Relaxed structures: Fm-3m CaTe(100) on P-3m1 CaMg2Sb2(10-11)

6 cells of CaTe(100) on 3 of CaMg2Sb2(10-11), with [01-1] along [2-1-1-3]; the film is strained by +2.1% and −3.7% in the plane and +0.5% along its normal. The learned potential PET-MAD placed the film on the substrate, for up to three pairs of terminations. DFT then relaxed up to 6 Å on each side of the interface, with the rest of the substrate held and the rest of the film rigid, and the same atoms of each slab alone.

The interface (57 Ca, 42 Mg, 42 Sb and 36 Te atoms), relaxed in r2SCAN+rVV10:
177
Lattice="2.3259 8.547 0 -13.9554 0 0 0 0 56" pbc="T T F"
Mg -9.305 2.035 7.279
Mg -4.653 2.035 7.279
Mg -0.001 2.035 7.279
Sb -11.631 3.494 7.644
Sb -6.979 3.494 7.644
Sb -2.327 3.494 7.644
Ca -9.305 5.756 8.12
Ca -4.653 5.756 8.12
Ca -0.001 5.756 8.12
Sb -11.631 7.971 8.214
Sb -6.979 7.971 8.214
Sb -2.327 7.971 8.214
Mg -11.63 0.816 9.086
Mg -6.979 0.816 9.086
Mg -2.327 0.816 9.086
Mg -11.627 3.855 10.483
Mg -6.976 3.855 10.483
Mg -2.324 3.855 10.483
Sb -9.304 5.334 11.258
Sb -4.652 5.334 11.258
Sb 0 5.334 11.258
Ca -11.629 7.624 11.522
Ca -6.977 7.624 11.522
Ca -2.325 7.624 11.522
Sb -11.63 1.319 11.871
Sb -6.978 1.319 11.871
Sb -2.326 1.319 11.871
Mg -9.304 2.77 12.618
Mg -4.652 2.77 12.618
Mg 0 2.77 12.618
Mg -9.304 5.781 14.054
Mg -4.652 5.781 14.054
Mg 0 5.781 14.054
Sb -11.63 7.232 14.801
Sb -6.978 7.232 14.801
Sb -2.326 7.232 14.801
Ca -11.63 0.952 15.113
Ca -6.978 0.952 15.113
Ca -2.326 0.952 15.113
Sb -9.304 3.218 15.424
Sb -4.652 3.218 15.424
Sb 0 3.218 15.424
Mg -11.63 4.669 16.171
Mg -6.978 4.669 16.171
Mg -2.326 4.669 16.171
Mg -11.629 7.68 17.607
Mg -6.978 7.68 17.607
Mg -2.326 7.68 17.607
Sb -11.63 0.584 18.354
Sb -6.978 0.584 18.354
Sb -2.326 0.584 18.354
Ca -9.304 2.85 18.666
Ca -4.652 2.85 18.666
Ca 0 2.85 18.666
Sb -11.63 5.117 18.977
Sb -6.978 5.117 18.977
Sb -2.326 5.117 18.977
Mg -9.304 6.568 19.724
Mg -4.652 6.568 19.724
Mg 0 6.568 19.724
Mg -11.629 1.032 21.16
Mg -6.978 1.032 21.16
Mg -2.326 1.032 21.16
Sb -9.304 2.482 21.907
Sb -4.652 2.482 21.907
Sb 0 2.482 21.907
Ca -11.63 4.749 22.218
Ca -6.978 4.749 22.218
Ca -2.326 4.749 22.218
Sb -9.304 7.016 22.53
Sb -4.652 7.016 22.53
Sb 0 7.016 22.53
Mg -11.63 8.467 23.277
Mg -6.978 8.467 23.277
Mg -2.326 8.467 23.277
Mg -9.304 2.93 24.713
Mg -4.652 2.93 24.713
Mg 0 2.93 24.713
Sb -11.626 4.407 25.399
Sb -6.998 4.373 25.421
Sb -2.332 4.401 25.425
Ca -4.669 6.601 25.823
Ca -9.307 6.661 25.791
Ca -0.002 6.668 25.763
Sb -9.31 0.331 26.066
Sb -4.63 0.364 26.068
Sb 0.024 0.38 26.071
Mg -6.982 1.782 26.735
Mg -11.6 1.856 26.757
Mg -2.288 1.864 26.834
Mg -7.011 4.821 28.196
Mg -2.275 4.889 28.243
Mg -11.586 4.97 28.159
Sb 0.019 6.458 28.975
Sb -9.334 6.315 29.142
Sb -4.748 6.105 29.172
Ca -2.445 8.357 29.201
Ca -13.893 0.111 29.306
Ca -7.001 8.436 29.32
Sb -6.976 2.08 29.514
Sb -11.518 2.315 29.53
Sb -2.102 2.344 29.619
Mg -4.587 3.422 30.072
Mg 0.259 3.931 30.149
Mg -9.189 3.701 30.154
Ca -10.079 6.602 32.607
Te -7.388 8.147 32.606
Te 0.014 0.829 32.686
Ca -7.035 1.065 32.708
Te 1.079 5.121 32.732
Ca -5.82 5.45 32.67
Te -3.066 6.798 32.681
Ca -0.352 8.051 32.7
Ca -11.309 2.348 32.768
Te -4.413 2.531 32.852
Ca -1.712 3.796 32.851
Te -8.572 3.879 32.88
Ca -0.023 0.932 35.895
Te -7.04 0.999 35.907
Te -11.285 2.388 35.923
Te -1.602 3.815 35.937
Ca 1.114 5.235 35.924
Te -5.864 5.3 35.876
Te -10.124 6.66 35.859
Ca -3.135 6.721 35.88
Ca -7.414 8.104 35.889
Te -0.421 8.118 35.885
Ca -4.343 2.44 35.965
Ca -8.575 3.841 35.987
Ca -7.024 0.983 39.093
Te -0.046 0.983 39.093
Ca -11.288 2.407 39.093
Te -4.311 2.407 39.093
Te -8.575 3.832 39.093
Ca -1.597 3.832 39.093
Ca -5.861 5.256 39.093
Te 1.117 5.256 39.093
Ca -10.125 6.681 39.093
Te -3.148 6.681 39.093
Te -7.412 8.105 39.093
Ca -0.434 8.105 39.093
Te -7.024 0.983 42.289
Ca -0.046 0.983 42.289
Te -11.288 2.407 42.289
Ca -4.311 2.407 42.289
Ca -8.575 3.832 42.289
Te -1.597 3.832 42.289
Te -5.861 5.256 42.289
Ca 1.117 5.256 42.289
Te -10.125 6.681 42.289
Ca -3.148 6.681 42.289
Ca -7.412 8.105 42.289
Te -0.434 8.105 42.289
Te -0.044 0.985 45.447
Te -4.309 2.41 45.447
Te -8.573 3.834 45.447
Te 1.119 5.259 45.447
Te -3.146 6.683 45.447
Te -7.41 8.108 45.447
Ca -7.022 0.985 45.505
Ca -11.286 2.409 45.505
Ca -1.594 3.834 45.505
Ca -5.859 5.258 45.505
Ca -10.123 6.683 45.505
Ca -0.431 8.107 45.505
Ca -0.041 0.982 48.545
Ca -4.305 2.406 48.545
Ca -8.569 3.83 48.545
Ca 1.122 5.255 48.545
Ca -3.142 6.679 48.545
Ca -7.406 8.104 48.545
Te -7.018 0.982 48.721
Te -11.282 2.406 48.721
Te -1.591 3.831 48.721
Te -5.855 5.255 48.721
Te -10.119 6.68 48.721
Te -0.428 8.104 48.721

The strained slab of Fm-3m CaTe(100) alone (36 Ca and 36 Te atoms), relaxed in r2SCAN+rVV10:
72
Lattice="2.3259 8.547 0 -13.9554 0 0 0 0 30.24" pbc="T T F"
Te -0.044 0.982 7.09
Te -4.308 2.406 7.09
Te -8.572 3.831 7.09
Te 1.119 5.255 7.09
Te -3.145 6.68 7.09
Te -7.409 8.104 7.09
Ca -7.022 0.981 7.266
Ca -11.286 2.405 7.266
Ca -1.595 3.83 7.266
Ca -5.859 5.255 7.266
Ca -10.123 6.679 7.266
Ca -0.432 8.103 7.266
Ca -0.046 0.982 10.306
Ca -4.31 2.407 10.306
Ca -8.574 3.831 10.306
Ca 1.117 5.256 10.306
Ca -3.147 6.68 10.306
Ca -7.411 8.105 10.306
Te -7.024 0.983 10.364
Te -11.288 2.408 10.364
Te -1.597 3.832 10.364
Te -5.861 5.257 10.364
Te -10.125 6.681 10.364
Te -0.434 8.106 10.364
Ca -7.024 0.983 13.521
Te -0.046 0.983 13.521
Ca -11.288 2.407 13.521
Te -4.311 2.407 13.521
Te -8.575 3.832 13.521
Ca -1.597 3.832 13.521
Ca -5.861 5.256 13.521
Te 1.117 5.256 13.521
Ca -10.125 6.681 13.521
Te -3.148 6.681 13.521
Te -7.412 8.105 13.521
Ca -0.434 8.105 13.521
Te -7.024 0.983 16.718
Ca -0.046 0.983 16.718
Te -11.288 2.407 16.718
Ca -4.311 2.407 16.718
Ca -8.575 3.832 16.718
Te -1.597 3.832 16.718
Te -5.861 5.256 16.718
Ca 1.117 5.256 16.718
Te -10.125 6.681 16.718
Ca -3.148 6.681 16.718
Ca -7.412 8.105 16.718
Te -0.434 8.105 16.718
Ca -7.022 0.985 19.934
Te -0.044 0.985 19.876
Ca -11.286 2.409 19.934
Te -4.309 2.41 19.876
Te -8.573 3.834 19.876
Ca -1.594 3.834 19.934
Ca -5.859 5.258 19.934
Te 1.119 5.259 19.876
Ca -10.123 6.683 19.934
Te -3.146 6.683 19.876
Te -7.41 8.108 19.876
Ca -0.431 8.107 19.934
Ca -0.041 0.982 22.974
Ca -4.305 2.406 22.974
Ca -8.569 3.83 22.974
Ca 1.122 5.255 22.974
Ca -3.142 6.679 22.974
Ca -7.406 8.104 22.974
Te -7.018 0.982 23.15
Te -11.282 2.406 23.15
Te -1.591 3.831 23.15
Te -5.855 5.255 23.15
Te -10.119 6.68 23.15
Te -0.428 8.104 23.15
